Relaxed crystal structures

Sr2V3O8 (C2/m), relaxed in r2SCAN+U:
{"group": "C2/m", "cell": {"a": 11.707, "b": 6.298, "c": 4.934, "beta": 110.94}, "sites": [["Sr", "4i", 0.2774, 0, 0.8377], ["V", "2a", 0, 0, 0], ["V", "4h", 0, 0.2707, 0.5], ["O", "4i", 0.0959, 0, 0.3867], ["O", "4i", 0.4, 0, 0.5293], ["O", "8j", 0.0959, 0.2153, 0.8792]]}
